Relaxed structures from a DFT study of gaseous SbFCl; name: chlorofluoroantimony

They can include metastable forms and fragments. An ion may have rearranged or come apart. Learned potentials proposed many of the starting structures.

The neutral form of SbFCl (1 Cl, 1 F and 1 Sb atoms, doublet), relaxed in ωB97X-D3(BJ):
3
pbc="F F F"
Sb -0.478 0.555 -0.598
F -0.96 0.195 1.216
Cl 1.438 -0.75 -0.618

The cation of SbFCl (1 Cl, 1 F and 1 Sb atoms, charge +1, singlet), relaxed in ωB97X-D3(BJ):
3
pbc="F F F"
Sb -0.463 0.574 -0.517
F -0.89 0.117 1.225
Cl 1.353 -0.691 -0.708

The anion of SbFCl (1 Cl, 1 F and 1 Sb atoms, charge -1, singlet), relaxed in ωB97X-D3(BJ):
3
pbc="F F F"
Sb -0.571 0.606 -0.56
F -0.908 0.1 1.333
Cl 1.48 -0.706 -0.772
